Relaxed surfaces of HfGeO4 (Cmmm)

Miller indices refer to the conventional cell with roughly a = 6.5 Å, b = 6.5 Å, c = 3.0 Å. A slab's termination, or an adsorbate's site, needn't be the most stable one. Unless it was free, the lattice is the bulk crystal's, which may come from another functional.

A (010) slab (5 Ge, 5 Hf and 20 O atoms), relaxed in r2SCAN:
30
Lattice="3.0469 0 0 0 6.6383 0 0 0 30.7362" pbc="T T F"
O 1.523 0 7.509
Hf 0 0 8.695
O 0 2.155 8.714
O 0 4.483 8.714
Ge 1.523 3.319 8.984
O 1.523 0 10.228
O 1.523 3.319 10.763
Ge 1.523 0 12.055
O 0 1.239 12.119
O 0 5.399 12.119
Hf 0 3.319 12.178
O 1.523 3.319 13.5
O 1.523 0 13.986
Hf 0 0 15.368
O 0 2.108 15.368
Ge 1.523 3.319 15.368
O 0 4.531 15.368
O 1.523 0 16.75
O 1.523 3.319 17.236
O 0 1.239 18.617
Hf 0 3.319 18.559
O 0 5.399 18.617
Ge 1.523 0 18.681
O 1.523 3.319 19.973
O 1.523 0 20.508
Ge 1.523 3.319 21.752
Hf 0 0 22.041
O 0 2.155 22.022
O 0 4.483 22.022
O 1.523 0 23.227

A (110) slab (6 Ge, 6 Hf and 24 O atoms), relaxed in r2SCAN with the first 12 atoms held:
36
Lattice="3.0469 0 0 0 9.2892 0 0 0 28.4412" pbc="T T F"
O 0 1.6 12.144
O 0 6.244 12.144
Ge 1.523 2.471 12.997
Ge 1.523 7.116 12.997
O 0 3.343 13.85
O 0 7.987 13.85
O 1.523 1.157 14.339
O 1.523 5.802 14.339
Hf 0 0.199 15.318
Hf 0 4.843 15.318
O 1.523 3.885 16.298
O 1.523 8.529 16.298
O 2.519 1.833 7.416
O 0.528 6.477 7.416
Ge 1.01 2.19 8.293
Ge 2.037 6.834 8.293
O 0.485 3.667 9.004
O 2.562 8.312 9.004
O 1.323 1.22 9.772
O 1.724 5.865 9.772
Hf 2.906 0.085 10.657
Hf 0.141 4.729 10.657
O 1.648 3.791 11.641
O 1.399 8.436 11.641
O 3.046 1.701 16.796
O 0 6.345 16.796
Ge 1.523 2.566 17.641
Ge 1.524 7.21 17.641
O 0 3.517 18.451
O 0 8.162 18.451
O 1.523 1.433 19.054
O 1.524 6.077 19.054
Hf 0 0.215 19.914
Hf 0 4.86 19.914
O 1.524 4.326 20.995
O 1.523 8.971 20.995

A (131) slab (6 Ge, 6 Hf and 24 O atoms), relaxed in r2SCAN:
36
Lattice="5.5548 0 0 2.2953 6.9341 0 0 0 24.6095" pbc="T T F"
O 4.987 3.762 7.468
O 5.493 6.917 7.764
O 2.427 2.805 7.884
Hf 4.189 1.88 7.965
Ge 5.041 5.313 8.257
O 0.296 0.879 8.398
O 3.476 5.452 9.19
Hf 2.233 3.616 9.596
O 6.206 4.969 9.601
Ge 0.913 0.284 9.903
O 3.97 2.475 9.929
O 1.031 2.193 10.523
O 5.055 0.304 11.055
O 4.565 6.867 11.115
Ge 4.957 2.229 11.5
O 2.308 4.469 11.576
Hf 6.19 5.563 11.586
O 4.863 4.067 12.026
O 3.363 2.243 12.583
Hf 2.035 0.747 13.023
O 5.917 1.841 13.034
Ge 3.268 4.081 13.11
O 5.956 6.378 13.495
O 3.17 6.006 13.554
O 1.64 4.117 14.087
O 4.255 3.835 14.681
Ge 7.312 6.026 14.707
O 2.019 1.341 15.008
Hf 5.992 2.694 15.014
O 4.749 0.858 15.419
O 2.374 5.431 16.212
Ge 3.184 0.997 16.353
Hf 4.036 4.43 16.645
O 5.798 3.505 16.726
O 5.028 6.327 16.845
O 3.238 2.548 17.141

A (100) slab (5 Ge, 5 Hf and 20 O atoms), relaxed in r2SCAN:
30
Lattice="3.0469 0 0 0 6.4979 0 0 0 30.7158" pbc="T T F"
O 2.484 6.494 7.41
O 1.132 1.954 8.439
O 1.132 4.536 8.439
Ge 0.954 6.494 8.351
Hf 2.667 3.245 8.843
O 0.212 6.494 9.975
O 2.883 3.245 10.793
Hf 3.009 6.494 11.945
O 1.491 1.396 12.062
Ge 1.5 3.245 12.119
O 1.491 5.094 12.062
O 3.033 3.245 13.253
O 0.004 6.494 14.117
O 1.521 1.889 15.348
Hf 3.045 3.245 15.348
O 1.521 4.6 15.348
Ge 1.521 6.494 15.348
O 3.039 6.494 16.578
O 0.009 3.245 17.443
O 1.552 1.396 18.634
Ge 1.542 3.245 18.576
O 1.552 5.094 18.634
Hf 0.034 6.494 18.751
O 0.16 3.245 19.903
O 2.83 6.494 20.721
Hf 0.375 3.245 21.852
O 1.911 1.954 22.256
O 1.911 4.536 22.256
Ge 2.089 6.494 22.345
O 0.559 6.494 23.285
